Relaxed crystal structures

Al2SiCN2 (Cmc21), relaxed in r2SCAN:
{"group": "Cmc2_1", "cell": {"a": 9.222, "b": 5.383, "c": 5.035}, "sites": [["Al", "8b", 0.166, 0.1671, 0], ["Si", "4a", 0, 0.3368, 0.5062], ["C", "4a", 0, 0.3476, 0.1416], ["N", "8b", 0.1597, 0.1717, 0.6167]]}

Al2SiCN2 (Cmc21), relaxed in r2SCAN:
{"group": "Cmc2_1", "cell": {"a": 3.092, "b": 16.071, "c": 5.022}, "sites": [["Si", "4a", 0, 0.2223, 0.5], ["Al", "4a", 0, 0.1119, 0.0115], ["Al", "4a", 0, 0.4433, 0.0183], ["C", "4a", 0, 0.2271, 0.8711], ["N", "4a", 0, 0.1138, 0.3964], ["N", "4a", 0, 0.4463, 0.3963]]}

Be2VN3 (Cmc21), relaxed in r2SCANh:
{"group": "Cmc2_1", "cell": {"a": 8.638, "b": 5.104, "c": 4.676}, "sites": [["Be", "8b", 0.1722, 0.1613, 0], ["V", "4a", 0, 0.3232, 0.5158], ["N", "4a", 0, 0.3266, 0.1203], ["N", "8b", 0.1684, 0.1609, 0.6245]]}

Be2PN3 (Pnma), relaxed in r2SCAN:
{"group": "Pnma", "cell": {"a": 4.612, "b": 8.466, "c": 4.883}, "sites": [["Be", "8d", 0.1715, 0.4181, 0.4066], ["P", "4c", 0.6868, 0.25, 0.5749], ["N", "4c", 0.3175, 0.25, 0.602], ["N", "8d", 0.7926, 0.407, 0.4209]]}
